Relaxed surfaces of CuRuO4 (Cmmm)

Miller indices refer to the conventional cell with roughly a = 6.3 Å, b = 6.2 Å, c = 3.1 Å. A slab's termination, or an adsorbate's site, needn't be the most stable one. Unless it was free, the lattice is the bulk crystal's, which may come from another functional.

A (311) slab (8 Cu, 32 O and 8 Ru atoms), relaxed in r2SCAN:
48
Lattice="5.4051 0 0 -1.9467 6.7442 0 0 0 28.9077" pbc="T T F"
O 3.271 3.995 7.166
O 2.221 6.299 8.146
Ru 2.621 4.613 8.581
O -0.235 2.3 8.806
Cu 3.659 1.186 8.864
O 2.406 2.571 9.06
O 1.014 4.482 9.567
O 3.821 4.764 9.884
Ru 0.835 2.525 10.19
Cu -0.097 5.945 10.309
O 3.339 0.321 10.538
O 0.638 0.626 10.672
O 4.619 2.493 11.425
O 1.855 2.904 11.639
Cu 3.527 3.968 11.942
Ru 4.513 0.613 11.964
O -0.249 5.055 12.175
O 2.393 5.441 12.39
O 2.897 0.573 13.122
O 0.172 0.874 13.364
Cu 1.767 2.044 13.587
Ru 0.79 5.415 13.612
O 3.347 3.217 13.887
O 0.618 3.471 14.102
O -0.765 5.378 14.786
O 1.911 5.633 15.001
Cu 0.033 0.061 15.301
Ru -0.937 3.435 15.275
O 1.627 1.231 15.524
O 4.308 1.532 15.766
O 2.865 3.409 16.498
O 0.102 3.795 16.712
Ru 2.692 1.493 16.924
Cu 1.731 4.882 16.946
O 3.403 5.946 17.249
O 0.639 6.357 17.463
O 1.162 1.479 18.216
O 3.866 1.785 18.35
Cu -0.05 2.905 18.579
Ru -0.982 6.324 18.698
O 1.437 4.085 19.004
O -1.161 4.367 19.321
O 2.853 6.278 19.828
Cu 3.546 0.919 20.023
O 0.088 6.549 20.081
Ru 2.637 4.236 20.307
O 3.037 2.551 20.742
O 1.987 4.854 21.722

A (010) slab (8 Cu, 32 O and 8 Ru atoms), relaxed in r2SCAN:
48
Lattice="6.1617 0 0 3.0809 6.2146 0 0 0 26.3416" pbc="T T F"
O 3.081 0.04 7.162
O 6.162 0.04 7.162
Ru 1.54 0.037 8.301
Ru 4.621 0.037 8.301
O 1.54 1.914 8.29
O 4.621 1.914 8.29
O 4.621 4.376 8.284
O 7.702 4.376 8.284
Cu 3.081 3.145 8.471
Cu 6.162 3.145 8.471
O 3.081 0.037 9.552
O 6.162 0.037 9.552
O 3.081 3.155 10.449
O 6.162 3.155 10.449
Cu 3.081 0.046 11.502
Cu 6.162 0.046 11.502
O 1.54 1.334 11.545
O 4.621 1.334 11.545
O 4.621 4.972 11.555
O 7.702 4.972 11.555
Ru 4.621 3.153 11.662
Ru 7.702 3.153 11.662
O 3.081 3.149 12.891
O 6.162 3.149 12.891
O 3.081 0.057 13.451
O 6.162 0.057 13.451
Ru 1.54 0.053 14.68
Ru 4.621 0.053 14.68
O 1.54 1.872 14.797
O 4.621 1.872 14.797
Cu 3.081 3.161 14.839
Cu 6.162 3.161 14.839
O 4.621 4.448 14.787
O 7.702 4.448 14.787
O 3.081 0.052 15.893
O 6.162 0.052 15.893
O 3.081 3.169 16.79
O 6.162 3.169 16.79
Cu 3.081 0.061 17.871
Cu 6.162 0.061 17.871
Ru 4.621 3.169 18.04
Ru 7.702 3.169 18.04
O 1.54 1.293 18.052
O 4.621 1.293 18.052
O 4.621 5.045 18.058
O 7.702 5.045 18.058
O 3.081 3.166 19.18
O 6.162 3.166 19.18

A (111) slab (6 Cu, 24 O and 6 Ru atoms), relaxed in r2SCAN:
36
Lattice="4.4134 0 0 0.0658 5.4047 0 0 0 28.6426" pbc="T T F"
O 1.299 3.672 6.639
O 1.267 1.038 7.463
O 3.536 2.065 7.838
Ru 1.886 2.676 7.853
Cu 4.202 0.225 8.159
O 2.914 4.459 8.681
O 1.242 2.812 9.583
O 0.681 0.053 9.886
Ru 2.195 4.478 10.454
Cu 4.346 1.699 10.556
O 2.933 0.635 11.221
O 3.377 3.322 11.169
O 0.949 1.942 12.324
O 1.317 4.628 12.304
Ru 2.096 0.77 13.076
Cu 4.398 3.512 13.055
O 3.525 5.186 13.709
O 3.055 2.411 13.841
O 1.274 0.955 14.805
O 0.87 3.585 14.937
Ru 2.233 2.597 15.57
Cu 4.41 5.259 15.59
O 3.381 1.425 16.322
O 3.078 4.143 16.342
O 1.396 2.731 17.426
O 0.953 0.044 17.477
Cu 4.397 1.667 18.09
Ru 2.2 4.293 18.193
O 3.649 3.315 18.76
O 3.088 0.555 19.064
O 1.482 4.312 19.965
Cu 0.129 3.141 20.487
Ru 2.443 0.691 20.795
O 0.794 1.302 20.812
O 3.062 2.329 21.182
O 3.097 5.101 22.009

A (131) slab (8 Cu, 32 O and 8 Ru atoms), relaxed in r2SCAN:
48
Lattice="5.4051 0 0 1.8393 6.688 0 0 0 27.0533" pbc="T T F"
O 5.598 1.717 6.949
O 1.723 4.626 7.353
O 2.691 2.055 7.579
Ru 6.111 3.219 7.717
Cu 1.958 6.597 7.683
O 4.581 4.102 7.871
O 3.478 6.551 8.857
O 4.267 0.262 9.118
Ru 2.755 1.349 9.199
O 1.026 2.562 9.4
Cu 3.63 4.67 9.41
O 3.648 2.799 9.977
O 5.409 4.774 10.425
O 2.533 5.059 10.894
Cu 5.334 2.854 11.026
Ru 6.239 6.212 11.081
O 2.84 0.596 11.18
O 5.545 0.887 11.401
O 1.558 2.919 12.2
O 4.246 3.215 12.569
Cu 1.712 0.964 12.688
Ru 2.647 4.31 12.668
O 6.403 5.473 12.839
O 3.617 5.715 13.243
O 3.382 1.023 13.828
O 0.597 1.265 14.232
Ru 4.352 2.429 14.403
Cu 5.287 5.774 14.383
O 2.753 3.524 14.502
O 5.441 3.819 14.871
O 6.86 5.851 15.669
O 4.159 6.142 15.891
Ru 0.761 0.526 15.99
Cu 1.666 3.884 16.046
O 4.466 1.679 16.177
O 1.591 1.964 16.646
O 3.351 3.939 17.094
Cu 3.37 2.069 17.661
O 5.973 4.177 17.671
Ru 4.245 5.389 17.872
O 2.732 6.476 17.952
O 3.521 0.187 18.214
O 2.419 2.637 19.201
Cu 5.042 0.142 19.388
Ru 6.294 3.519 19.354
O 4.308 4.684 19.492
O 5.277 2.113 19.718
O 1.401 5.022 20.122

A (021) slab (10 Cu, 40 O and 10 Ru atoms, net moment 0.9 μB), relaxed in r2SCAN with the first 18 atoms held:
60
Lattice="5.4051 0 0 1.7856 10.1379 0 0 0 25.4388" pbc="T T F"
O 4.206 4.587 10.758
O 2.397 9.656 10.758
Cu 1.702 2.578 11.618
Cu 5.298 7.647 11.618
O 4.603 0.569 12.477
O 2.794 5.638 12.477
O 1.847 0.893 12.704
O 3.314 3.017 12.735
Ru 4.378 4.49 12.719
O 5.442 5.962 12.704
O 1.504 8.086 12.735
Ru 2.568 9.558 12.719
O 5.963 3.341 12.961
O 4.153 8.41 12.961
Cu 3.458 1.332 13.821
Cu 1.649 6.401 13.821
O 4.55 4.392 14.681
O 2.74 9.461 14.681
O 6.124 6.188 7.011
O 2.182 1.013 7.186
Cu 0.574 0.302 7.735
O 2.349 8.527 8.077
O 1.323 3.25 8.241
O 4.046 3.41 8.164
Ru 6.451 7.266 8.249
O 5.04 8.352 8.248
Ru 2.783 2.227 8.344
O 4.417 0.775 8.577
O 2.65 5.859 8.663
Cu 5.447 3.83 9.469
Cu 3.687 8.86 9.474
O 2.751 1.792 10.146
O 6.371 6.878 10.091
Ru 4.486 0.648 10.495
Ru 2.683 5.722 10.455
O 5.411 2.167 10.633
O 1.506 4.316 10.628
O 5.109 9.394 10.633
O 3.603 7.255 10.689
O 5.15 1.744 14.802
O 1.845 4.641 14.784
O 3.34 6.797 14.775
O 5.435 9.728 14.833
Ru 0.678 3.266 14.944
Ru 4.278 8.32 14.957
O 2.41 2.112 15.294
O 5.992 7.181 15.348
Cu 5.133 0.084 15.969
Cu 3.227 5.215 15.992
O 4.336 8.121 16.794
O 0.744 3.137 16.856
Ru 2.4 1.681 17.099
O 1.797 5.64 17.147
O 3.854 0.649 17.206
Ru 5.854 6.833 17.191
O 1.128 0.508 17.276
O 4.562 5.559 17.433
Cu 4.612 3.652 17.701
O 2.997 2.923 18.224
O 6.333 7.835 18.434
